Relaxed surfaces of CrIrTeO6 (P42nm)

Miller indices refer to the conventional cell with roughly a = 4.6 Å, c = 9.2 Å. A slab's termination, or an adsorbate's site, needn't be the most stable one. Unless it was free, the lattice is the bulk crystal's, which may come from another functional.

A (110) slab (16 Cr, 16 Ir, 96 O and 16 Te atoms), relaxed in r2SCAN:
144
Lattice="6.4852 0 0 0 18.4835 0 0 0 26.6148" pbc="T T F"
O 3.243 4.616 7.204
O 3.243 7.678 7.19
O 3.243 13.857 7.204
O 3.243 16.92 7.19
O 3.243 1.492 7.361
O 3.243 10.734 7.361
Te 0 1.481 8.325
O 1.252 6.061 8.331
O 5.233 6.061 8.331
Te 3.243 6.194 8.339
Te 0 10.723 8.325
O 1.252 15.303 8.331
O 5.233 15.303 8.331
Te 3.243 15.436 8.339
Cr 3.243 0.011 8.396
Cr 3.243 9.253 8.396
Ir 3.243 3.116 8.484
O 1.283 3.167 8.542
O 5.202 3.167 8.542
Ir 0 7.635 8.517
O 1.283 12.409 8.542
Ir 3.243 12.358 8.484
O 5.202 12.409 8.542
Ir 0 16.877 8.517
Cr 0 4.602 8.622
O 1.295 9.192 8.556
O 5.19 9.192 8.556
Cr 0 13.844 8.622
O 1.295 18.434 8.556
O 5.19 18.434 8.556
O 3.243 4.72 9.71
O 3.243 7.659 9.67
O 3.243 13.962 9.71
O 3.243 16.9 9.67
O 3.243 1.518 9.759
O 3.243 10.76 9.759
O 0 1.512 10.328
O 0 10.753 10.328
O 0 4.688 10.481
O 0 7.663 10.458
O 0 13.929 10.481
O 0 16.905 10.458
Cr 0 0.037 11.632
Cr 0 9.279 11.632
O 1.982 0.05 11.68
O 4.503 0.05 11.68
Te 3.243 1.549 11.686
Ir 0 3.06 11.677
O 2.02 3.071 11.698
O 4.465 3.071 11.698
Cr 3.243 4.625 11.659
O 1.954 6.122 11.73
O 4.531 6.122 11.73
Ir 3.243 7.701 11.671
O 1.982 9.291 11.68
O 4.503 9.291 11.68
Te 3.243 10.791 11.686
Ir 0 12.302 11.677
O 2.02 12.313 11.698
O 4.465 12.313 11.698
Cr 3.243 13.867 11.659
O 1.954 15.364 11.73
O 4.531 15.364 11.73
Ir 3.243 16.942 11.671
Te 0 6.176 11.763
Te 0 15.417 11.763
O 0 7.737 12.904
O 0 16.979 12.904
O 0 1.485 12.952
O 0 4.642 12.964
O 0 10.727 12.952
O 0 13.884 12.964
O 3.243 1.485 13.663
O 3.243 4.642 13.651
O 3.243 7.737 13.711
O 3.243 10.727 13.663
O 3.243 13.884 13.651
O 3.243 16.979 13.711
O 1.26 0.05 14.935
O 5.225 0.05 14.935
Te 0 1.549 14.929
O 1.222 3.071 14.917
Ir 3.243 3.06 14.938
O 5.263 3.071 14.917
O 1.288 6.122 14.884
O 5.197 6.122 14.884
Te 3.243 6.176 14.852
Ir 0 7.701 14.944
O 1.26 9.291 14.935
O 5.225 9.291 14.935
Te 0 10.791 14.929
O 1.222 12.313 14.917
Ir 3.243 12.302 14.938
O 5.263 12.313 14.917
O 1.288 15.364 14.884
Te 3.243 15.417 14.852
O 5.197 15.364 14.884
Ir 0 16.942 14.944
Cr 3.243 0.037 14.982
Cr 0 4.625 14.956
Cr 3.243 9.279 14.982
Cr 0 13.867 14.956
O 3.243 4.688 16.134
O 3.243 13.929 16.134
O 3.243 7.663 16.157
O 3.243 16.905 16.157
O 3.243 1.512 16.287
O 3.243 10.753 16.287
O 0 1.518 16.856
O 0 4.72 16.905
O 0 7.658 16.945
O 0 10.76 16.856
O 0 13.962 16.905
O 0 16.9 16.945
Cr 3.243 4.602 17.993
Cr 3.243 13.844 17.993
Ir 0 3.116 18.13
O 1.96 3.167 18.073
O 4.525 3.167 18.073
Ir 3.243 7.635 18.098
O 1.947 9.192 18.059
O 4.538 9.192 18.059
Ir 0 12.358 18.13
O 1.96 12.409 18.073
O 4.525 12.409 18.073
Ir 3.243 16.877 18.098
O 1.947 18.434 18.059
O 4.538 18.434 18.059
Cr 0 0.011 18.219
Cr 0 9.253 18.219
Te 3.243 1.481 18.29
O 1.991 6.061 18.283
O 4.494 6.061 18.283
Te 0 6.194 18.275
Te 3.243 10.723 18.29
O 1.991 15.303 18.284
O 4.494 15.303 18.284
Te 0 15.436 18.275
O 0 1.492 19.254
O 0 10.734 19.254
O 0 4.616 19.411
O 0 7.678 19.425
O 0 13.857 19.411
O 0 16.92 19.425

A (101) slab (12 Cr, 12 Ir, 72 O and 12 Te atoms), relaxed in r2SCAN with the first 36 atoms held:
108
Lattice="9.1714 0 0 0 10.3169 0 0 0 25.5554" pbc="T T F"
O 1.385 2.82 11.268
O 5.971 2.82 11.268
O 0.908 7.979 11.268
O 5.493 7.979 11.268
Cr 2.293 1.082 11.418
Cr 6.879 1.082 11.418
Cr 0 6.24 11.418
Cr 4.586 6.24 11.418
O 3.722 4.466 11.502
O 8.307 4.466 11.502
O 3.157 9.625 11.502
O 7.742 9.625 11.502
O 0.89 0.495 12.693
O 5.476 0.495 12.693
O 1.403 5.653 12.693
O 5.989 5.653 12.693
Ir 2.293 3.833 12.783
Ir 6.879 3.833 12.783
Ir 0 8.991 12.783
Ir 4.586 8.991 12.783
O 3.2 2.014 12.894
O 7.786 2.014 12.894
O 3.678 7.172 12.894
O 8.264 7.172 12.894
O 0.864 3.196 14.062
O 5.45 3.196 14.062
O 1.429 8.354 14.062
O 6.015 8.354 14.062
Te 0 1.447 14.159
Te 4.586 1.447 14.159
Te 2.293 6.606 14.159
Te 6.879 6.606 14.159
O 3.183 4.862 14.288
O 7.769 4.862 14.288
O 3.696 10.02 14.288
O 8.281 10.02 14.288
O 1.821 4.726 7.027
O 6.406 4.726 7.027
O 0.472 9.884 7.027
O 5.058 9.884 7.027
O 3.224 1.653 7.344
O 7.81 1.653 7.344
O 3.654 6.812 7.344
O 8.24 6.812 7.344
Cr 2.28 3.102 7.538
Cr 6.865 3.102 7.538
Cr 0.013 8.261 7.538
Cr 4.599 8.261 7.538
Ir 4.471 0.751 8.554
Ir 9.057 0.751 8.554
O 0.862 2.52 8.563
O 5.448 2.52 8.563
Ir 2.408 5.909 8.554
Ir 6.993 5.909 8.554
O 1.431 7.678 8.563
O 6.016 7.678 8.563
O 3.288 4.104 8.779
O 7.873 4.104 8.779
O 3.591 9.263 8.779
O 8.177 9.263 8.779
O 1.364 0.044 9.924
O 5.95 0.044 9.924
O 0.929 5.203 9.924
O 5.515 5.203 9.924
Te 0.022 3.502 10.077
Te 4.608 3.502 10.077
Te 2.271 8.661 10.077
Te 6.857 8.661 10.077
O 3.686 1.786 10.16
O 8.272 1.786 10.16
O 3.192 6.945 10.16
O 7.778 6.945 10.16
O 1.386 0.786 15.368
O 5.971 0.786 15.368
O 0.907 5.944 15.368
O 5.493 5.944 15.368
Cr 0.005 4.193 15.548
Cr 4.591 4.193 15.548
Cr 2.288 9.352 15.548
Cr 6.874 9.352 15.548
O 3.682 2.445 15.58
O 8.268 2.445 15.58
O 3.197 7.603 15.58
O 7.782 7.603 15.58
Ir 2.274 1.795 16.908
Ir 6.86 1.795 16.908
O 1.354 3.61 16.888
O 5.94 3.61 16.888
Ir 0.019 6.953 16.908
Ir 4.605 6.953 16.908
O 0.939 8.769 16.888
O 5.524 8.769 16.888
O 3.232 0.001 16.974
O 7.818 0.001 16.974
O 3.646 5.159 16.974
O 8.232 5.159 16.974
O 0.973 1.063 18.101
O 5.559 1.063 18.101
O 1.319 6.221 18.101
O 5.905 6.221 18.101
O 3.172 2.724 18.285
O 7.758 2.724 18.285
Te 2.359 4.592 18.319
Te 6.945 4.592 18.319
O 3.706 7.883 18.285
O 8.292 7.882 18.285
Te 4.52 9.75 18.319
Te 9.105 9.75 18.319
